Relaxed structures from a DFT study of atomic N adsorbed on Al/Ir-terminated IrAl(110)

They can include metastable forms and reference structures, such as a clean host or a free molecule. Learned potentials proposed many of the starting structures, and made any amorphous part.

A slab (Al32Ir32N), relaxed in rev-vdW-DF2 with the first 32 atoms held:
65
Lattice="10.4141 0 0 -3.4714 9.8185 0 0 0 20" pbc="T T F"
Ir 0.868 1.227 6
Al 3.471 1.227 6
Ir 6.075 1.227 6
Al 8.678 1.227 6
Al 0 3.682 6
Ir 2.603 3.682 6
Al 5.207 3.682 6
Ir 7.81 3.682 6
Ir -0.868 6.136 6
Al 1.736 6.136 6
Ir 4.339 6.136 6
Al 6.943 6.136 6
Al -1.736 8.591 6
Ir 0.868 8.591 6
Al 3.471 8.591 6
Ir 6.075 8.591 6
Al 0 0 8.126
Ir 2.603 0 8.126
Al 5.207 0 8.126
Ir 7.81 0 8.126
Ir -0.868 2.455 8.126
Al 1.736 2.455 8.126
Ir 4.339 2.455 8.126
Al 6.943 2.455 8.126
Al -1.736 4.909 8.126
Ir 0.868 4.909 8.126
Al 3.471 4.909 8.126
Ir 6.075 4.909 8.126
Ir -2.603 7.364 8.126
Al 0 7.364 8.126
Ir 2.603 7.364 8.126
Al 5.207 7.364 8.126
Ir 0.899 1.205 10.223
Ir 6.079 1.233 10.209
Ir 2.603 3.682 10.203
Ir 7.81 3.682 10.205
Ir -0.872 6.13 10.209
Ir 4.307 6.159 10.223
Ir 0.868 8.591 10.163
Ir 6.075 8.591 10.203
Al 3.494 1.236 10.276
Al 8.694 1.237 10.257
Al -0.004 3.664 10.257
Al 5.211 3.7 10.257
Al 1.713 6.128 10.276
Al 6.927 6.127 10.257
Al -1.737 8.567 10.276
Al 3.472 8.615 10.276
Ir 2.545 7.405 12.25
Ir -0.81 9.777 12.25
Ir 7.851 0.043 12.271
Ir -0.844 2.438 12.276
Ir 4.366 2.508 12.271
Ir 0.841 4.856 12.271
Ir 6.051 4.926 12.276
Ir 7.769 7.321 12.271
Al 1.759 2.405 12.497
Al 3.448 4.959 12.497
Al 5.152 7.369 12.497
Al -3.417 9.813 12.498
Al 6.984 2.513 12.556
Al 8.637 4.851 12.556
Al 5.38 0.245 12.681
Al -0.173 7.12 12.681
N 0.868 8.591 13.111

A slab (Al32Ir32N), relaxed in rev-vdW-DF2 with the first 32 atoms held:
65
Lattice="10.4141 0 0 -3.4714 9.8185 0 0 0 20" pbc="T T F"
Ir 0.868 1.227 6
Al 3.471 1.227 6
Ir 6.075 1.227 6
Al 8.678 1.227 6
Al 0 3.682 6
Ir 2.603 3.682 6
Al 5.207 3.682 6
Ir 7.81 3.682 6
Ir -0.868 6.136 6
Al 1.736 6.136 6
Ir 4.339 6.136 6
Al 6.943 6.136 6
Al -1.736 8.591 6
Ir 0.868 8.591 6
Al 3.471 8.591 6
Ir 6.075 8.591 6
Al 0 0 8.126
Ir 2.603 0 8.126
Al 5.207 0 8.126
Ir 7.81 0 8.126
Ir -0.868 2.455 8.126
Al 1.736 2.455 8.126
Ir 4.339 2.455 8.126
Al 6.943 2.455 8.126
Al -1.736 4.909 8.126
Ir 0.868 4.909 8.126
Al 3.471 4.909 8.126
Ir 6.075 4.909 8.126
Ir -2.603 7.364 8.126
Al 0 7.364 8.126
Ir 2.603 7.364 8.126
Al 5.207 7.364 8.126
Ir 0.898 1.225 10.246
Al 3.482 1.22 10.243
Ir 6.075 1.245 10.208
Al 8.684 1.221 10.238
Ir 2.616 3.654 10.246
Ir 7.806 3.686 10.193
Ir -0.874 6.139 10.193
Al 1.743 6.134 10.237
Ir 4.347 6.127 10.196
Ir 0.85 8.586 10.208
Ir 6.087 8.587 10.196
Al -0.007 3.687 10.292
Al 5.209 3.685 10.276
Al 6.946 6.134 10.276
Al -1.738 8.589 10.276
Al 3.481 8.584 10.272
Ir 4.396 2.333 12.349
Ir 9.46 2.419 12.266
Ir 6.084 4.887 12.284
Ir 0.872 5.003 12.266
Ir 2.628 7.312 12.265
Ir -2.581 7.363 12.284
Ir -0.734 9.807 12.349
Ir 4.396 9.813 12.265
Al -1.726 4.902 12.506
Al 3.483 4.882 12.495
Al 5.225 7.35 12.515
Al 1.883 9.714 12.458
Al -3.442 9.816 12.495
Al 6.943 2.432 12.573
Al 0.021 7.372 12.573
Al 1.436 2.667 12.688
N 2.825 1.685 13.372
